Relaxed structures from a DFT study of K on Si's site in GeSi3 (P-4m2)

They can include metastable forms and reference structures, such as a clean host or a free molecule. Learned potentials proposed many of the starting structures, and made any amorphous part.

A periodic cell (Ge24KSi71, charge -2, atomic moments summing to 0.5 μB), relaxed in r2SCAN:
96
Lattice="7.7711 0 -10.9852 3.8855 11.6566 -5.4926 7.7711 3.8855 10.9852" pbc="T T T"
Si 9.714 9.741 -13.691
Si 9.708 7.775 -12.387
Si 9.71 11.735 -12.411
Si 13.618 11.698 -12.416
Ge 7.786 7.796 -10.962
Ge 11.659 7.774 -10.995
Ge 11.665 11.661 -11.015
K 7.786 2.017 -10.692
Si 11.64 5.83 -9.59
Si 7.806 9.749 -9.608
Si 11.671 9.728 -9.594
Si 15.528 13.574 -9.63
Si 7.764 5.854 -9.532
Si 9.671 1.925 -8.293
Si 5.909 1.954 -8.306
Si 5.877 9.69 -8.283
Si 13.607 13.596 -8.256
Si 5.822 5.795 -8.204
Si 9.714 5.788 -8.229
Si 9.731 9.716 -8.247
Si 13.615 9.711 -8.249
Si 5.811 3.821 -6.908
Si 9.732 3.821 -6.922
Si 5.841 7.775 -6.902
Si 9.719 7.759 -6.915
Si 13.599 7.77 -6.902
Si 5.916 11.624 -6.949
Si 9.712 11.669 -6.908
Si 13.612 11.662 -6.906
Ge 3.911 0.014 -5.505
Ge 3.898 3.88 -5.494
Ge 7.777 3.873 -5.524
Ge 11.644 3.888 -5.504
Ge 3.909 7.754 -5.481
Ge 7.782 7.757 -5.498
Ge 11.654 7.782 -5.504
Ge 15.556 11.643 -5.498
Ge 7.797 11.679 -5.46
Ge 11.656 11.682 -5.524
Si 7.775 1.944 -4.101
Si 3.895 1.952 -4.108
Si 3.917 5.81 -4.104
Si 7.79 5.81 -4.098
Si 11.667 5.834 -4.098
Si 7.778 9.706 -4.093
Si 15.551 9.717 -4.075
Si 11.641 9.752 -4.128
Si 11.708 13.608 -4.087
Si 15.575 13.597 -4.091
Si 3.89 9.667 -4.017
Si 1.963 1.94 -2.758
Si 5.828 1.947 -2.761
Si 5.848 5.812 -2.751
Si 13.602 5.827 -2.762
Si 1.987 5.852 -2.776
Si 9.721 9.713 -2.755
Si 13.575 9.738 -2.777
Si 9.77 13.595 -2.761
Si 9.73 5.824 -2.748
Si 5.851 9.724 -2.731
Si 13.638 13.604 -2.745
Si 2.04 3.91 -1.456
Si 13.522 3.854 -1.467
Si 13.51 7.796 -1.464
Si 5.838 3.88 -1.398
Si 9.732 3.882 -1.402
Si 5.837 7.768 -1.41
Si 9.72 7.771 -1.4
Si 9.726 11.658 -1.406
Si 13.62 11.665 -1.399
Ge 15.544 8.727 -0.684
Ge 3.914 3.848 0.036
Ge 7.785 3.886 -0.005
Ge 11.652 3.91 0.034
Ge 11.643 7.738 0.037
Ge 7.771 7.765 0
Ge 7.764 11.62 -0.023
Ge 11.668 11.655 -0.005
Si 7.747 5.827 1.408
Si 7.799 9.708 1.412
Si 11.671 9.714 1.407
Si 11.663 13.602 1.407
Si 3.896 1.94 1.492
Si 11.671 5.829 1.492
Si 5.807 5.821 2.738
Si 9.682 5.819 2.737
Si 9.684 13.567 2.705
Si 9.733 9.699 2.759
Si 5.829 3.88 4.088
Si 9.725 3.894 4.094
Si 9.722 7.758 4.098
Si 9.733 11.655 4.094
Ge 11.662 14.706 4.932
Ge 7.776 3.879 5.487
Ge 7.774 7.78 5.487
Si 7.782 5.832 6.889

A periodic cell (Ge24KSi71, atomic moments summing to 0.5 μB), relaxed in r2SCAN:
96
Lattice="7.7711 0 -10.9852 3.8855 11.6566 -5.4926 7.7711 3.8855 10.9852" pbc="T T T"
Si 9.721 9.731 -13.717
Si 9.717 7.771 -12.39
Si 9.708 11.728 -12.439
Si 13.628 11.585 -12.326
Ge 7.782 7.779 -10.995
Ge 11.655 7.774 -10.988
Ge 11.633 11.666 -11.003
K 8.666 1.722 -9.617
Si 11.658 5.834 -9.581
Si 7.752 5.855 -9.571
Si 7.789 9.716 -9.61
Si 11.661 9.725 -9.591
Si 15.52 13.573 -9.615
Si 9.71 5.832 -8.261
Si 5.852 9.685 -8.272
Si 5.82 5.809 -8.222
Si 9.717 9.711 -8.248
Si 13.6 9.701 -8.239
Si 13.599 13.586 -8.246
Si 5.803 3.833 -6.924
Si 5.83 7.765 -6.897
Si 9.711 7.768 -6.904
Si 13.595 7.765 -6.895
Si 5.855 11.628 -6.944
Si 13.605 11.648 -6.901
Si 9.707 11.663 -6.907
Si 9.718 3.957 -6.84
Ge 3.907 0.001 -5.509
Ge 3.894 3.87 -5.484
Ge 7.736 3.869 -5.502
Ge 11.685 3.917 -5.457
Ge 3.887 7.729 -5.495
Ge 7.772 7.753 -5.499
Ge 11.651 7.774 -5.502
Ge 7.773 11.648 -5.482
Ge 15.544 11.647 -5.492
Ge 11.656 11.665 -5.514
Si 3.883 1.936 -4.094
Si 7.77 1.94 -4.088
Si 3.888 5.801 -4.087
Si 7.773 5.815 -4.093
Si 11.671 5.864 -4.062
Si 3.879 9.662 -4.079
Si 7.787 9.699 -4.094
Si 11.643 9.733 -4.118
Si 15.542 9.706 -4.087
Si 11.748 13.597 -4.095
Si 15.577 13.597 -4.096
Si 5.817 1.94 -2.755
Si 1.952 5.834 -2.753
Si 5.842 9.704 -2.77
Si 9.723 9.704 -2.751
Si 13.575 9.729 -2.78
Si 5.83 5.82 -2.746
Si 9.715 5.821 -2.746
Si 13.611 5.848 -2.748
Si 9.847 13.593 -2.73
Si 13.658 13.592 -2.743
Si 13.487 3.869 -1.48
Si 1.928 3.896 -1.403
Si 5.824 3.879 -1.402
Si 9.706 3.878 -1.41
Si 5.822 7.771 -1.407
Si 9.701 7.767 -1.402
Si 13.528 7.801 -1.437
Si 9.73 11.643 -1.398
Si 13.607 11.651 -1.403
Ge 15.462 7.978 -0.145
Ge 3.878 3.887 0.006
Ge 7.769 3.876 -0.003
Ge 11.626 3.897 0.017
Ge 7.761 7.759 -0.003
Ge 11.627 7.757 0.012
Ge 7.807 11.577 0.041
Ge 11.668 11.646 0.005
Si 4.067 1.949 1.415
Si 7.759 5.821 1.398
Si 11.655 5.833 1.435
Si 11.661 9.707 1.41
Si 11.654 13.6 1.402
Si 7.798 9.658 1.455
Si 13.638 5.854 2.647
Si 5.829 5.823 2.742
Si 9.697 5.819 2.733
Si 9.679 13.566 2.704
Si 9.736 9.686 2.773
Si 2.863 1.951 3.418
Si 5.847 3.892 4.096
Si 9.729 3.886 4.086
Si 9.726 7.747 4.104
Si 9.712 11.65 4.091
Ge 11.581 15.112 5.155
Ge 7.79 3.884 5.494
Ge 7.772 7.768 5.487
Si 7.776 5.832 6.894
Si 9.712 5.833 8.239

A periodic cell (Ge24KSi71, atomic moments summing to 0.5 μB), relaxed in r2SCAN:
96
Lattice="7.7711 0 -10.9852 3.8855 11.6566 -5.4926 7.7711 3.8855 10.9852" pbc="T T T"
Si 9.697 5.801 -13.693
Si 9.718 9.742 -13.723
Si 9.733 11.746 -12.452
Si 9.723 7.776 -12.397
Si 13.646 11.585 -12.301
Ge 7.789 7.771 -11.005
Ge 11.653 7.782 -10.983
Ge 11.642 11.675 -10.995
K 8.628 1.218 -9.592
Si 7.756 5.841 -9.595
Si 11.658 5.842 -9.575
Si 7.816 9.715 -9.632
Si 11.662 9.732 -9.584
Si 15.528 13.591 -9.621
Si 9.699 5.858 -8.263
Si 5.874 9.68 -8.291
Si 5.836 5.845 -8.228
Si 9.722 9.723 -8.239
Si 13.603 9.715 -8.233
Si 13.609 13.599 -8.24
Si 10.561 1.97 -7.585
Si 5.886 11.628 -6.979
Si 5.819 3.889 -6.908
Si 5.834 7.774 -6.889
Si 9.716 7.783 -6.897
Si 13.597 7.778 -6.886
Si 9.724 11.67 -6.895
Si 13.604 11.661 -6.894
Si 9.708 3.983 -6.845
Ge 3.917 0.026 -5.513
Ge 3.894 3.864 -5.473
Ge 7.748 3.889 -5.486
Ge 11.684 3.934 -5.465
Ge 3.886 7.691 -5.486
Ge 7.775 7.763 -5.493
Ge 11.656 7.783 -5.491
Ge 7.783 11.659 -5.48
Ge 11.664 11.667 -5.488
Ge 15.547 11.656 -5.491
Si 3.885 1.942 -4.071
Si 7.777 1.952 -4.08
Si 7.773 5.83 -4.076
Si 11.681 5.873 -4.051
Si 3.883 9.635 -4.079
Si 7.789 9.71 -4.092
Si 11.662 9.73 -4.091
Si 15.546 9.72 -4.077
Si 11.737 13.61 -4.083
Si 15.57 13.604 -4.092
Si 3.876 5.769 -4.044
Si 5.848 9.704 -2.757
Si 1.933 1.981 -2.724
Si 5.828 1.953 -2.74
Si 5.831 5.821 -2.728
Si 9.722 5.834 -2.739
Si 13.619 5.887 -2.727
Si 9.724 9.717 -2.749
Si 13.598 9.723 -2.748
Si 9.821 13.604 -2.732
Si 13.652 13.608 -2.732
Si 13.48 3.907 -1.473
Si 5.817 3.887 -1.383
Si 9.708 3.892 -1.403
Si 5.825 7.773 -1.392
Si 9.704 7.783 -1.4
Si 13.608 7.816 -1.368
Si 9.735 11.656 -1.401
Si 13.611 11.664 -1.403
Si 1.841 3.884 -1.308
Ge 3.854 3.898 0.007
Ge 7.771 3.886 0.006
Ge 11.627 3.904 0.028
Ge 7.77 7.773 0.003
Ge 11.639 7.784 -0.008
Ge 7.826 11.593 0.043
Ge 11.67 11.654 0.004
Ge 15.428 7.692 0.151
Si 4.026 1.967 1.426
Si 7.765 5.835 1.404
Si 11.651 5.863 1.417
Si 11.663 9.718 1.415
Si 11.662 13.606 1.401
Si 7.802 9.672 1.464
Si 5.832 5.838 2.749
Si 9.705 5.835 2.746
Si 13.624 5.921 2.655
Si 9.688 13.584 2.71
Si 9.74 9.693 2.783
Si 5.849 3.903 4.095
Si 9.734 3.902 4.093
Si 9.727 7.758 4.119
Si 9.713 11.66 4.094
Ge 11.6 14.831 4.95
Ge 7.789 3.893 5.496
Ge 7.771 7.779 5.5
Si 7.778 5.837 6.903

A periodic cell (Ge12KSi35, atomic moments summing to 0.4 μB), relaxed in r2SCAN:
48
Lattice="-3.8855 -7.7711 -5.4926 3.8855 -7.7711 5.4926 -7.7711 3.8855 5.4926" pbc="T T T"
Si -2.024 -5.817 -2.759
Si -6.195 -5.865 -2.345
Si -1.957 -11.61 -1.492
Si -1.854 -7.725 -1.404
Si -1.862 -3.927 -1.388
Si -5.779 -7.86 -1.285
Si -5.789 -3.862 -1.28
Ge -3.809 -11.668 0.041
Ge -3.778 -7.786 0.029
Ge -3.781 -3.885 0.033
Ge -7.738 -7.815 0.079
Ge -7.728 -3.857 0.118
K -0.542 -13.484 0.718
Si -3.822 -9.725 1.426
Si 0.045 -5.852 1.438
Si -7.701 -5.849 1.431
Si -3.794 -5.83 1.407
Si 0.026 -9.748 1.475
Si -3.84 -1.973 1.456
Si 0.046 -1.959 1.469
Si -7.783 -1.937 1.538
Si -9.659 -5.767 2.736
Si -5.728 -5.823 2.742
Si -5.775 -9.739 2.761
Si -1.912 -9.75 2.803
Si -1.882 -5.857 2.796
Si -5.787 -1.958 2.8
Si -1.898 -1.962 2.79
Si 1.926 -7.852 4.026
Si -5.683 -11.695 4.065
Si -5.674 -7.782 4.054
Si -1.882 -7.802 4.137
Si -5.768 -3.905 4.125
Si -1.871 -3.913 4.124
Si -5.774 -0.018 4.135
Ge -7.692 -7.024 4.968
Ge -7.701 3.283 5.099
Ge 0.075 -7.829 5.534
Ge -7.718 -3.905 5.533
Ge -3.822 -3.91 5.52
Ge -7.725 -0.019 5.543
Ge -3.816 -7.814 5.564
Si 0.018 -5.874 6.908
Si -3.852 -5.847 6.904
Si -3.847 -1.991 6.943
Si -5.788 -5.903 8.224
Si -1.903 -5.871 8.241
Si -5.78 -1.973 8.271

A periodic cell (Ge24KSi71, atomic moments summing to 0.4 μB), relaxed in r2SCAN:
96
Lattice="7.7711 0 -10.9852 3.8855 11.6566 -5.4926 7.7711 3.8855 10.9852" pbc="T T T"
Si 9.715 9.702 -13.723
Si 9.721 7.764 -12.382
Si 13.625 11.717 -12.434
Si 9.726 11.599 -12.325
Ge 7.78 7.808 -10.992
Ge 11.673 7.778 -10.994
Ge 7.765 11.643 -10.969
Ge 11.709 11.662 -10.991
Si 11.652 5.837 -9.593
Si 7.787 9.716 -9.574
Si 11.672 9.724 -9.588
Si 15.531 13.589 -9.631
Si 7.779 5.897 -9.528
Si 9.631 1.941 -8.326
Si 5.855 9.697 -8.262
Si 13.615 9.715 -8.251
Si 5.819 5.832 -8.223
Si 9.736 5.804 -8.228
Si 9.732 9.714 -8.242
Si 9.744 3.828 -6.934
Si 5.84 7.787 -6.884
Si 9.727 7.765 -6.905
Si 13.605 7.776 -6.909
Si 5.922 11.643 -6.936
Si 9.711 11.67 -6.911
Si 13.609 11.664 -6.91
Si 5.833 3.931 -6.829
Ge 3.868 3.902 -5.467
Ge 7.822 3.882 -5.499
Ge 11.657 3.896 -5.504
Ge 3.894 7.754 -5.491
Ge 7.791 7.768 -5.494
Ge 11.668 7.779 -5.503
Ge 7.805 11.685 -5.462
Ge 11.657 11.691 -5.528
Ge 15.555 11.659 -5.51
Si 3.902 1.949 -4.107
Si 7.78 1.949 -4.09
Si 3.903 5.832 -4.083
Si 7.794 5.827 -4.092
Si 11.674 5.839 -4.093
Si 7.782 9.717 -4.096
Si 15.556 9.725 -4.102
Si 11.628 9.755 -4.144
Si 11.681 13.614 -4.095
Si 15.559 13.595 -4.09
Si 3.905 9.652 -4.034
Si 1.958 1.935 -2.767
Si 5.832 1.95 -2.758
Si 9.73 1.946 -2.759
Si 1.966 5.839 -2.764
Si 13.625 5.839 -2.764
Si 9.723 9.724 -2.755
Si 13.567 9.781 -2.828
Si 9.743 13.599 -2.761
Si 13.617 13.612 -2.757
Si 5.85 5.827 -2.75
Si 9.737 5.832 -2.748
Si 5.858 9.735 -2.735
Si 13.561 3.851 -1.473
Si 13.537 7.852 -1.51
Si 2.05 3.88 -1.444
Si 5.844 3.889 -1.405
Si 9.731 3.891 -1.407
Si 5.845 7.781 -1.414
Si 9.73 7.779 -1.408
Si 9.723 11.667 -1.409
Si 13.609 11.675 -1.412
Ge 15.581 8.542 -0.533
Ge 3.928 3.861 0.035
Ge 7.787 3.893 -0.007
Ge 11.67 3.878 0.006
Ge 7.782 7.78 -0.006
Ge 11.67 7.788 0.009
Ge 7.767 11.639 -0.028
Ge 11.666 11.669 -0.011
K 14.989 5.979 0.713
Si 7.739 5.841 1.39
Si 11.597 5.833 1.409
Si 7.789 9.723 1.399
Si 11.667 9.737 1.404
Si 11.669 13.613 1.396
Si 3.871 1.948 1.473
Si 5.814 5.825 2.739
Si 9.663 5.84 2.734
Si 9.725 9.718 2.742
Si 9.693 13.573 2.689
Si 13.2 5.818 3.085
Si 5.832 3.884 4.082
Si 9.727 3.9 4.078
Si 9.724 7.78 4.085
Si 9.728 11.667 4.082
Ge 11.694 14.956 5.104
Ge 7.78 3.889 5.474
Ge 7.777 7.778 5.479
Si 7.791 5.836 6.878

A periodic cell (Ge24KSi71, charge +2, atomic moments summing to 0.4 μB), relaxed in r2SCAN:
96
Lattice="7.7711 0 -10.9852 3.8855 11.6566 -5.4926 7.7711 3.8855 10.9852" pbc="T T T"
Si 9.718 7.775 -12.377
Si 9.726 11.668 -12.4
Si 13.618 11.589 -12.324
Ge 11.66 7.787 -10.986
Ge 11.648 11.673 -10.976
K 8.417 1.828 -9.679
Si 11.666 5.849 -9.584
Si 7.795 9.736 -9.592
Si 11.662 9.727 -9.58
Si 15.524 13.596 -9.611
Si 7.762 5.889 -9.539
Si 9.732 5.848 -8.252
Si 9.722 9.72 -8.238
Si 13.604 9.714 -8.24
Si 13.603 13.598 -8.242
Si 10.484 1.956 -7.656
Si 5.813 3.904 -6.878
Si 5.839 7.785 -6.89
Si 9.716 7.781 -6.896
Si 13.601 7.777 -6.9
Si 5.884 11.649 -6.937
Si 9.71 11.67 -6.901
Si 13.604 11.658 -6.903
Si 9.717 3.974 -6.83
Ge 7.752 3.882 -5.475
Ge 11.703 3.919 -5.468
Ge 7.778 7.761 -5.497
Ge 11.662 7.783 -5.505
Ge 7.784 11.647 -5.471
Ge 11.66 11.673 -5.513
Ge 15.54 11.656 -5.496
Si 7.772 1.95 -4.075
Si 3.896 1.953 -4.1
Si 3.889 5.831 -4.072
Si 7.773 5.834 -4.083
Si 11.666 5.871 -4.074
Si 7.795 9.702 -4.092
Si 11.643 9.738 -4.12
Si 15.539 9.716 -4.096
Si 11.729 13.607 -4.104
Si 15.56 13.595 -4.094
Si 3.892 9.686 -4.043
Si 13.619 5.845 -2.771
Si 5.863 9.704 -2.759
Si 9.727 9.715 -2.754
Si 13.58 9.748 -2.788
Si 17.477 9.738 -2.756
Si 5.82 1.949 -2.746
Si 5.833 5.832 -2.737
Si 9.72 5.829 -2.746
Si 9.826 13.6 -2.736
Si 13.636 13.602 -2.746
Si 17.475 13.602 -2.74
Si 13.497 3.886 -1.47
Si 13.516 7.793 -1.456
Si 1.981 3.885 -1.421
Si 5.83 3.889 -1.401
Si 9.706 3.888 -1.411
Si 5.83 7.777 -1.397
Si 9.705 7.778 -1.411
Si 9.735 11.653 -1.407
Si 13.605 11.663 -1.405
Ge 15.496 8.192 -0.293
Ge 3.895 3.899 0.018
Ge 7.772 3.89 -0.004
Ge 11.626 3.882 0.011
Ge 7.771 7.777 -0.005
Ge 11.627 7.785 0.006
Ge 7.819 11.611 0.028
Ge 11.668 11.657 -0.002
Ge 15.545 11.693 -0.012
Si 4.024 1.952 1.414
Si 7.753 5.838 1.39
Si 11.611 5.838 1.389
Si 7.791 9.685 1.44
Si 11.653 9.727 1.407
Si 11.658 13.609 1.392
Si 5.831 5.836 2.742
Si 9.681 5.836 2.733
Si 9.694 13.569 2.697
Si 13.614 13.578 2.712
Si 13.42 5.856 2.827
Si 9.728 9.708 2.765
Si 13.579 9.723 2.759
Si 5.854 3.899 4.084
Si 9.729 3.898 4.073
Si 9.718 7.768 4.093
Si 9.707 11.665 4.092
Ge 11.611 15.029 5.104
Ge 7.793 3.889 5.484
Ge 11.663 3.901 5.474
Ge 7.772 7.779 5.483
Ge 11.638 7.786 5.508
Ge 11.658 11.648 5.477
Si 7.783 5.838 6.877
Si 9.715 5.834 8.216

A periodic cell (Ge12KSi35, charge +2, atomic moments summing to 0.4 μB), relaxed in r2SCAN:
48
Lattice="-3.8855 -7.7711 -5.4926 3.8855 -7.7711 5.4926 -7.7711 3.8855 5.4926" pbc="T T T"
Si -6.598 -5.841 -2.176
Si -1.944 -11.663 -1.486
Si -1.9 -7.828 -1.377
Si -1.916 -3.839 -1.366
Si -5.83 -7.855 -1.335
Si -5.806 -3.833 -1.348
Ge -3.831 -11.654 -0.02
Ge -3.847 -7.765 0
Ge -7.757 -3.906 0.038
Ge -3.846 -3.897 0.018
Si 0.02 -9.772 1.425
Si -3.854 -9.723 1.366
Si -7.717 -5.87 1.39
Si -3.816 -5.836 1.391
Si 0.027 -5.846 1.388
Si -3.82 -1.964 1.407
Si -7.669 -1.943 1.392
Si 0.051 -1.91 1.42
K -0.335 -13.505 1.619
Si -5.795 -9.752 2.694
Si -1.935 -9.725 2.726
Si -9.66 -5.811 2.7
Si -5.759 -5.833 2.702
Si -1.889 -5.846 2.747
Si -5.748 -1.967 2.747
Si -1.893 -1.957 2.736
Si -9.249 -1.942 3.042
Si -5.716 -11.696 4.007
Si -5.688 -7.805 4.001
Si 1.93 -7.812 4.028
Si -1.882 -7.791 4.073
Si -5.778 -3.916 4.066
Si -1.888 -3.903 4.073
Si -5.795 -0.021 4.07
Ge -7.684 -7.363 5.116
Ge -7.701 3.543 5.187
Ge -3.821 -7.795 5.482
Ge 0.051 -7.831 5.487
Ge -7.717 -3.91 5.474
Ge -3.84 -3.921 5.47
Ge -3.897 -0.074 5.539
Ge -7.727 -0.002 5.483
Si -0.034 -5.855 6.823
Si -3.88 -5.859 6.851
Si -3.878 -2.018 6.904
Si -5.799 -5.872 8.183
Si -1.94 -5.879 8.176
Si -5.807 -1.982 8.219

A periodic cell (Ge12KSi35, charge +2, net moment 1 μB), relaxed in HSE06:
48
Lattice="-3.8855 -7.7711 -5.4926 3.8855 -7.7711 5.4926 -7.7711 3.8855 5.4926" pbc="T T T"
K -3.74 -5.859 -3.405
Si -6.518 -5.807 -2.332
Si -2.001 -11.65 -1.504
Si -5.865 -7.814 -1.364
Si -5.857 -3.811 -1.373
Si -1.938 -3.8 -1.35
Si -1.907 -7.844 -1.339
Ge -3.887 -7.739 -0.003
Ge -7.823 -3.903 0.014
Ge -3.893 -3.886 0.007
Si -3.902 -9.707 1.35
Si -0.026 -9.836 1.409
Si -7.742 -5.851 1.374
Si -3.871 -5.817 1.392
Si -0.024 -5.833 1.359
Si -7.668 -1.931 1.369
Si -3.838 -1.936 1.374
Si 0.024 -1.821 1.401
Si -5.836 -9.715 2.682
Si -1.979 -9.699 2.706
Si -9.681 -5.792 2.685
Si -5.809 -5.821 2.71
Si -1.936 -5.82 2.729
Si -5.751 -1.95 2.721
Si -1.922 -1.928 2.712
Si -8.868 -1.928 3.347
Si -5.799 -11.661 3.995
Si -5.779 -7.786 4.015
Si 1.858 -7.782 3.984
Si -5.827 0.002 4.043
Si -1.944 -7.766 4.054
Si -5.817 -3.894 4.054
Si -1.937 -3.875 4.051
Ge -7.785 -7.623 5.234
Ge -3.883 -3.888 5.448
Ge -0.004 -3.854 5.443
Ge -3.882 -7.773 5.463
Ge -0.012 -7.802 5.457
Ge -7.728 -3.937 5.501
Ge -7.745 0.044 5.485
Ge -3.937 -0.038 5.513
Si -3.924 -5.831 6.825
Si -0.106 -5.823 6.788
Si -3.914 -1.985 6.877
Si -5.837 -5.858 8.166
Si -2.007 -5.848 8.172
Si -5.862 -1.948 8.176
Ge -3.914 -4.044 10.706

A periodic cell (Ge12KSi35, charge +1), relaxed in HSE06:
48
Lattice="-3.8855 -7.7711 -5.4926 3.8855 -7.7711 5.4926 -7.7711 3.8855 5.4926" pbc="T T T"
K -3.843 -5.842 -3.091
Si -6.665 -5.831 -2.26
Si -1.963 -11.661 -1.513
Si -5.892 -7.833 -1.356
Si -5.902 -3.822 -1.352
Si -1.866 -7.841 -1.332
Si -1.892 -3.79 -1.322
Ge -3.878 -7.756 -0.024
Ge -7.842 -3.855 0.024
Ge -3.896 -3.875 -0.006
Si -3.874 -9.731 1.32
Si -0.011 -5.829 1.334
Si -7.701 -1.888 1.35
Si 0.001 -9.934 1.378
Si -7.757 -5.831 1.356
Si -3.877 -5.823 1.372
Si -3.848 -1.927 1.376
Si 0.049 -1.722 1.38
Si -5.807 -9.722 2.648
Si -1.952 -9.74 2.687
Si -9.677 -5.778 2.701
Si -5.822 -5.814 2.691
Si -1.928 -5.827 2.7
Si 1.896 -5.846 2.68
Si -5.785 -1.936 2.71
Si -1.906 -1.916 2.691
Si -8.839 -1.913 3.346
Si -5.8 -11.656 3.979
Si -5.799 -7.79 3.982
Si -1.932 -7.783 4.018
Si 1.895 -7.786 3.991
Si -5.83 -3.891 4.042
Si -1.932 -3.876 4.022
Si -5.83 0.016 4.037
Ge -7.765 -7.925 5.289
Ge -3.885 -7.758 5.414
Ge -0.003 -7.806 5.428
Ge -3.884 -3.884 5.427
Ge 0.013 -3.874 5.403
Ge -7.712 -3.996 5.529
Ge -3.945 -0.048 5.522
Ge -7.718 0.12 5.522
Si -3.926 -5.83 6.81
Si -0.103 -5.833 6.76
Si -3.917 -1.998 6.884
Si -1.997 -5.845 8.144
Si -5.834 -5.878 8.171
Ge -3.887 -3.747 10.763

A periodic cell (Ge12KSi35, net moment 1 μB), relaxed in HSE06:
48
Lattice="-3.8855 -7.7711 -5.4926 3.8855 -7.7711 5.4926 -7.7711 3.8855 5.4926" pbc="T T T"
K -3.657 -5.847 -3.042
Si -6.562 -5.823 -2.33
Si -1.967 -11.659 -1.525
Si -5.88 -7.821 -1.365
Si -1.843 -7.841 -1.315
Si -5.897 -3.829 -1.346
Si -1.882 -3.801 -1.324
Ge -3.864 -7.763 -0.027
Ge -3.884 -3.863 -0.003
Ge -7.851 -3.847 0.009
Si -3.88 -9.734 1.319
Si -0.013 -5.846 1.292
Si 0.001 -10.007 1.393
Si -7.781 -5.819 1.354
Si -3.881 -5.823 1.369
Si -7.774 -1.89 1.367
Si -3.871 -1.921 1.389
Si 0.049 -1.669 1.386
Si -5.82 -9.718 2.635
Si -1.955 -9.755 2.69
Si -9.689 -5.758 2.726
Si -5.837 -5.805 2.682
Si -1.918 -5.826 2.687
Si -5.845 -1.928 2.699
Si -1.911 -1.899 2.678
Si -8.61 -1.916 3.542
Si -5.821 -11.647 3.971
Si -5.826 -7.787 3.972
Si -1.942 -7.782 4.01
Si 1.883 -7.772 3.977
Si -5.865 -3.883 4.035
Si -1.939 -3.869 4.006
Si -5.856 0.023 4.029
Ge -7.793 -11.453 5.276
Ge -7.784 -8.033 5.296
Ge -3.905 -7.783 5.399
Ge -0.012 -7.803 5.428
Ge -3.902 -3.89 5.407
Ge 0.005 -3.875 5.394
Ge -3.952 -0.024 5.497
Ge -7.732 0.151 5.53
Ge -7.719 -4.067 5.563
Si -3.945 -5.842 6.796
Si -0.119 -5.826 6.767
Si -3.926 -1.989 6.855
Si -2.022 -5.838 8.141
Si -5.889 -1.953 8.148
Si -5.839 -5.89 8.187

A periodic cell (Ge12KSi35, charge -1), relaxed in HSE06:
48
Lattice="-3.8855 -7.7711 -5.4926 3.8855 -7.7711 5.4926 -7.7711 3.8855 5.4926" pbc="T T T"
Si -2.032 -5.861 -2.778
Si -6.788 -5.9 -2.025
Si -1.956 -11.693 -1.506
Si -5.78 -7.883 -1.362
Si -1.846 -7.758 -1.428
Si -1.862 -3.989 -1.402
Si -5.864 -3.875 -1.276
Ge -3.833 -11.702 0.002
Ge -3.793 -7.809 -0.016
Ge -3.813 -3.903 -0.012
Ge -7.789 -3.824 0.114
Si 0.081 -1.859 1.348
Si -3.842 -9.751 1.39
Si 0.055 -9.72 1.402
Si -7.71 -5.854 1.387
Si -3.811 -5.853 1.363
Si 0.042 -5.824 1.41
Si -3.832 -1.991 1.422
K -0.846 -12.959 1.491
Si -7.796 -1.926 1.547
Si -5.782 -9.818 2.739
Si -1.911 -9.778 2.749
Si -9.663 -5.806 2.723
Si -5.742 -5.85 2.711
Si -1.85 -1.988 2.715
Si -1.896 -5.891 2.757
Si 1.958 -5.947 2.776
Si -5.778 -1.978 2.764
Si -5.65 -7.832 3.999
Si -5.769 -11.744 4.096
Si 2.036 -7.9 4.08
Si -1.892 -7.837 4.104
Si -5.762 -3.923 4.091
Si -1.884 -3.933 4.07
Si -5.791 -0.061 4.115
Ge -7.674 -7.185 4.952
Ge -7.685 -11.545 5.47
Ge 0.088 -7.862 5.469
Ge -7.71 -3.881 5.497
Ge -3.825 -3.914 5.503
Ge -3.848 -0.078 5.535
Ge -7.735 0.028 5.536
Ge -3.822 -7.822 5.556
Si -3.878 -5.856 6.889
Si -0.07 -5.921 6.857
Si -3.875 -2.019 6.951
Si -5.792 -5.937 8.232
Si -1.934 -5.906 8.239

A periodic cell (Ge12KSi35, charge -2, net moment 1 μB), relaxed in HSE06:
48
Lattice="-3.8855 -7.7711 -5.4926 3.8855 -7.7711 5.4926 -7.7711 3.8855 5.4926" pbc="T T T"
K -3.837 -5.802 -3.034
Si -6.804 -5.808 -2.106
Si -1.917 -11.626 -1.495
Si -5.876 -7.817 -1.375
Si -1.871 -7.826 -1.346
Si -5.886 -3.803 -1.348
Si -1.883 -3.789 -1.333
Ge -3.874 -7.775 -0.015
Ge -7.841 -3.817 -0.002
Ge -3.88 -3.824 0.003
Ge 0.036 -7.867 0.056
Si -7.77 -5.806 1.328
Si 0.008 -5.812 1.322
Si -0.001 -9.903 1.351
Si -3.886 -9.731 1.356
Si -3.866 -5.803 1.359
Si -7.789 -1.853 1.364
Si -3.865 -1.894 1.41
Si 0.06 -1.72 1.356
Si -5.834 -9.728 2.681
Si -1.938 -9.722 2.702
Si -9.689 -5.77 2.712
Si -5.825 -5.792 2.675
Si -1.912 -5.812 2.704
Si 1.893 -5.843 2.721
Si -5.859 -1.907 2.701
Si -1.889 -1.906 2.686
Si -8.685 -1.902 3.496
Si -5.836 -11.678 3.991
Si -5.851 -7.757 3.977
Si -1.939 -7.765 4.026
Si 1.944 -7.805 4.01
Si -5.862 -3.859 4.03
Si -1.936 -3.86 4.026
Si -5.845 0.034 4.029
Ge -7.769 -11.438 5.369
Ge -7.763 -7.966 5.378
Ge 0.02 -7.783 5.421
Ge -3.918 -7.747 5.4
Ge -3.907 -3.885 5.432
Ge 0.03 -3.869 5.4
Ge -3.937 -0.042 5.502
Ge -7.725 0.141 5.54
Si -3.929 -5.833 6.824
Si -0.034 -5.822 6.774
Si -3.938 -1.996 6.89
Si -1.951 -5.832 8.125
Si -5.857 -5.868 8.178
